Relaxed structures: P-3m1 MgCl2(0001) on P4/nmm LaOF(101)

8 cells of MgCl2(0001) on 3 of LaOF(101), with [11-20] along [10-1]; the film is strained by −2.1% and −2.8% in the plane and +3.0% along its normal. The learned potential PET-MAD placed the film on the substrate, for up to three pairs of terminations. DFT then relaxed up to 6 Å on each side of the interface, with the rest of the substrate held and the rest of the film rigid, and the same atoms of each slab alone.

The interface (64 Cl, 36 F, 36 La, 32 Mg and 36 O atoms), relaxed in r2SCAN+rVV10:
204
Lattice="0 7.0767 0 -12.1761 0 0 0 0 56" pbc="T T F"
O -10.146 1.323 7.198
O -6.087 1.323 7.198
O -2.029 1.323 7.198
F -12.172 4.91 7.214
F -8.113 4.91 7.214
F -4.054 4.91 7.214
La -12.173 0.354 7.88
La -8.114 0.354 7.88
La -4.055 0.354 7.88
La -10.148 3.521 8.087
La -6.089 3.521 8.087
La -2.03 3.521 8.087
O -8.116 2.499 8.838
O -4.058 2.499 8.838
O 0.001 2.499 8.838
F -10.145 6.055 8.869
F -6.087 6.055 8.869
F -2.028 6.055 8.869
F -12.173 0.146 10.441
F -8.115 0.146 10.441
F -4.056 0.146 10.441
O -10.147 3.666 10.456
O -6.088 3.666 10.456
O -2.029 3.666 10.456
La -8.117 2.652 11.191
La -4.059 2.652 11.191
La 0 2.652 11.191
La -10.15 5.861 11.41
La -6.092 5.861 11.41
La -2.033 5.861 11.41
F -10.147 1.304 12.138
F -6.088 1.304 12.138
F -2.029 1.304 12.138
O -8.117 4.842 12.138
O -4.059 4.842 12.138
O 0 4.842 12.138
F -8.117 2.468 13.8
F -4.059 2.468 13.8
F 0 2.468 13.8
O -10.147 6.006 13.8
O -6.088 6.006 13.8
O -2.029 6.006 13.8
La -8.117 4.979 14.52
La -4.059 4.979 14.52
La 0 4.979 14.52
La -10.147 1.121 14.743
La -6.088 1.121 14.743
La -2.029 1.121 14.743
O -8.117 0.093 15.463
O -4.059 0.093 15.463
O 0 0.093 15.463
F -10.147 3.632 15.463
F -6.088 3.632 15.463
F -2.029 3.632 15.463
O -10.147 1.257 17.125
O -6.088 1.257 17.125
O -2.029 1.257 17.125
F -8.117 4.796 17.125
F -4.059 4.796 17.125
F 0 4.796 17.125
La -8.117 0.23 17.845
La -4.059 0.23 17.845
La 0 0.23 17.845
La -10.147 3.449 18.068
La -6.088 3.449 18.068
La -2.029 3.449 18.068
O -8.117 2.421 18.788
O -4.059 2.421 18.788
O 0 2.421 18.788
F -10.147 5.96 18.788
F -6.088 5.96 18.788
F -2.029 5.96 18.788
F -8.117 0.047 20.45
F -4.059 0.047 20.45
F 0 0.047 20.45
O -10.147 3.585 20.45
O -6.088 3.585 20.45
O -2.029 3.585 20.45
La -8.118 2.561 21.18
La -4.059 2.56 21.18
La 0 2.56 21.18
La -10.147 5.778 21.389
La -6.089 5.778 21.39
La -2.029 5.778 21.391
F -10.147 1.207 22.145
F -6.088 1.203 22.145
F -2.03 1.204 22.147
O -8.117 4.758 22.126
O -4.059 4.76 22.127
O -0.001 4.757 22.126
F -8.111 2.37 23.718
F -4.066 2.382 23.712
F -0.001 2.372 23.72
O -10.15 5.923 23.746
O -6.086 5.918 23.755
O -2.03 5.915 23.755
La -8.118 4.901 24.493
La -4.06 4.902 24.489
La 0 4.902 24.49
La -10.149 0.997 24.682
La -6.09 1.008 24.682
La -2.027 1.007 24.687
O -8.125 0.029 25.348
O -4.057 0.057 25.337
F -10.139 3.513 25.311
F -2.043 3.48 25.345
O -12.172 0.032 25.356
F -6.085 3.489 25.362
Cl -7.304 0.99 28.244
Cl -1.281 0.993 28.206
Cl -10.383 2.715 28.219
Cl -4.287 2.744 28.216
Cl -7.34 4.523 28.213
Cl -1.243 4.522 28.204
Cl -10.364 6.278 28.194
Cl -4.302 6.251 28.27
Mg -9.36 0.968 29.625
Mg -3.289 0.97 29.633
Mg -6.317 2.749 29.633
Mg -0.24 2.746 29.616
Mg -9.368 4.51 29.609
Mg -3.278 4.509 29.646
Mg -0.232 6.286 29.584
Mg -6.32 6.282 29.653
Cl -11.407 0.965 31.007
Cl -5.304 0.981 31.049
Cl -8.36 2.748 31.024
Cl -2.261 2.745 31.029
Cl -11.397 4.517 31.005
Cl -5.318 4.5 31.05
Cl -8.361 6.279 31.029
Cl -2.246 6.284 31.024
Cl -7.347 0.974 34.141
Cl -1.259 0.974 34.141
Cl -10.391 2.743 34.141
Cl -4.303 2.743 34.141
Cl -7.347 4.512 34.141
Cl -1.259 4.512 34.141
Cl -10.391 6.282 34.141
Cl -4.303 6.282 34.141
Mg -9.378 0.975 35.542
Mg -3.29 0.975 35.542
Mg -6.334 2.744 35.542
Mg -0.246 2.744 35.542
Mg -9.378 4.513 35.542
Mg -3.29 4.513 35.542
Mg -6.334 6.282 35.542
Mg -0.246 6.282 35.542
Cl -11.41 0.974 36.944
Cl -5.321 0.974 36.944
Cl -8.366 2.744 36.944
Cl -2.277 2.744 36.944
Cl -11.41 4.513 36.944
Cl -5.321 4.513 36.944
Cl -8.366 6.282 36.944
Cl -2.277 6.282 36.944
Cl -7.347 0.974 40.161
Cl -1.259 0.974 40.161
Cl -10.391 2.743 40.161
Cl -4.303 2.743 40.161
Cl -7.347 4.512 40.161
Cl -1.259 4.512 40.161
Cl -10.391 6.282 40.161
Cl -4.303 6.282 40.161
Mg -9.378 0.975 41.562
Mg -3.29 0.975 41.562
Mg -6.334 2.744 41.562
Mg -0.246 2.744 41.562
Mg -9.378 4.513 41.562
Mg -3.29 4.513 41.562
Mg -6.334 6.282 41.562
Mg -0.246 6.282 41.562
Cl -11.41 0.974 42.964
Cl -5.321 0.974 42.964
Cl -8.366 2.744 42.964
Cl -2.277 2.744 42.964
Cl -11.41 4.513 42.964
Cl -5.321 4.513 42.964
Cl -8.366 6.282 42.964
Cl -2.277 6.282 42.964
Cl -7.349 0.981 46.068
Cl -1.261 0.981 46.068
Cl -10.393 2.75 46.068
Cl -4.305 2.75 46.068
Cl -7.349 4.519 46.068
Cl -1.261 4.519 46.068
Cl -10.393 6.288 46.068
Cl -4.305 6.288 46.068
Mg -9.382 0.981 47.468
Mg -3.294 0.981 47.468
Mg -6.338 2.75 47.468
Mg -0.25 2.75 47.468
Mg -9.382 4.519 47.468
Mg -3.294 4.519 47.468
Mg -6.338 6.289 47.468
Mg -0.25 6.289 47.468
Cl -11.414 0.979 48.876
Cl -5.326 0.979 48.876
Cl -8.37 2.748 48.876
Cl -2.282 2.748 48.876
Cl -11.414 4.517 48.876
Cl -5.326 4.517 48.876
Cl -8.37 6.287 48.876
Cl -2.282 6.287 48.876

The strained slab of P-3m1 MgCl2(0001) alone (64 Cl and 32 Mg atoms), relaxed in r2SCAN+rVV10:
96
Lattice="0 7.0767 0 -12.1761 0 0 0 0 34.56" pbc="T T F"
Cl -7.33 0.982 6.953
Cl -1.242 0.982 6.953
Cl -10.374 2.751 6.953
Cl -4.286 2.751 6.953
Cl -7.33 4.52 6.953
Cl -1.242 4.52 6.953
Cl -10.374 6.289 6.953
Cl -4.286 6.289 6.953
Mg -9.362 0.984 8.361
Mg -3.274 0.984 8.361
Mg -6.318 2.753 8.361
Mg -0.23 2.753 8.361
Mg -9.362 4.522 8.361
Mg -3.274 4.522 8.361
Mg -6.318 6.292 8.361
Mg -0.23 6.292 8.361
Cl -11.392 0.983 9.759
Cl -5.304 0.983 9.759
Cl -8.348 2.752 9.759
Cl -2.26 2.752 9.759
Cl -11.392 4.522 9.759
Cl -5.304 4.522 9.759
Cl -8.348 6.291 9.759
Cl -2.26 6.291 9.759
Cl -7.338 0.985 12.872
Cl -1.25 0.985 12.872
Cl -10.382 2.754 12.872
Cl -4.294 2.754 12.872
Cl -7.338 4.524 12.872
Cl -1.25 4.524 12.872
Cl -10.382 6.293 12.872
Cl -4.294 6.293 12.872
Mg -9.369 0.986 14.273
Mg -3.281 0.986 14.273
Mg -6.325 2.755 14.273
Mg -0.237 2.755 14.273
Mg -9.369 4.524 14.273
Mg -3.281 4.524 14.273
Mg -6.325 6.294 14.273
Mg -0.237 6.294 14.273
Cl -11.401 0.986 15.674
Cl -5.313 0.986 15.674
Cl -8.357 2.755 15.674
Cl -2.269 2.755 15.674
Cl -11.401 4.524 15.674
Cl -5.313 4.524 15.674
Cl -8.357 6.293 15.674
Cl -2.269 6.293 15.674
Cl -7.338 0.985 18.892
Cl -1.25 0.985 18.892
Cl -10.382 2.754 18.892
Cl -4.294 2.754 18.892
Cl -7.338 4.524 18.892
Cl -1.25 4.524 18.892
Cl -10.382 6.293 18.892
Cl -4.294 6.293 18.892
Mg -9.369 0.986 20.293
Mg -3.281 0.986 20.293
Mg -6.325 2.755 20.293
Mg -0.237 2.755 20.293
Mg -9.369 4.524 20.293
Mg -3.281 4.524 20.293
Mg -6.325 6.294 20.293
Mg -0.237 6.294 20.293
Cl -11.401 0.986 21.695
Cl -5.313 0.986 21.695
Cl -8.357 2.755 21.695
Cl -2.269 2.755 21.695
Cl -11.401 4.524 21.695
Cl -5.313 4.524 21.695
Cl -8.357 6.293 21.695
Cl -2.269 6.293 21.695
Cl -7.34 0.992 24.799
Cl -1.252 0.992 24.799
Cl -10.384 2.761 24.799
Cl -4.296 2.761 24.799
Cl -7.34 4.53 24.799
Cl -1.252 4.53 24.799
Cl -10.384 6.3 24.799
Cl -4.296 6.3 24.799
Mg -9.373 0.992 26.198
Mg -3.285 0.992 26.198
Mg -6.33 2.761 26.198
Mg -0.241 2.761 26.198
Mg -9.373 4.531 26.198
Mg -3.285 4.531 26.198
Mg -6.33 6.3 26.198
Mg -0.241 6.3 26.198
Cl -11.405 0.99 27.607
Cl -5.317 0.99 27.607
Cl -8.361 2.759 27.607
Cl -2.273 2.759 27.607
Cl -11.405 4.529 27.607
Cl -5.317 4.529 27.607
Cl -8.361 6.298 27.607
Cl -2.273 6.298 27.607
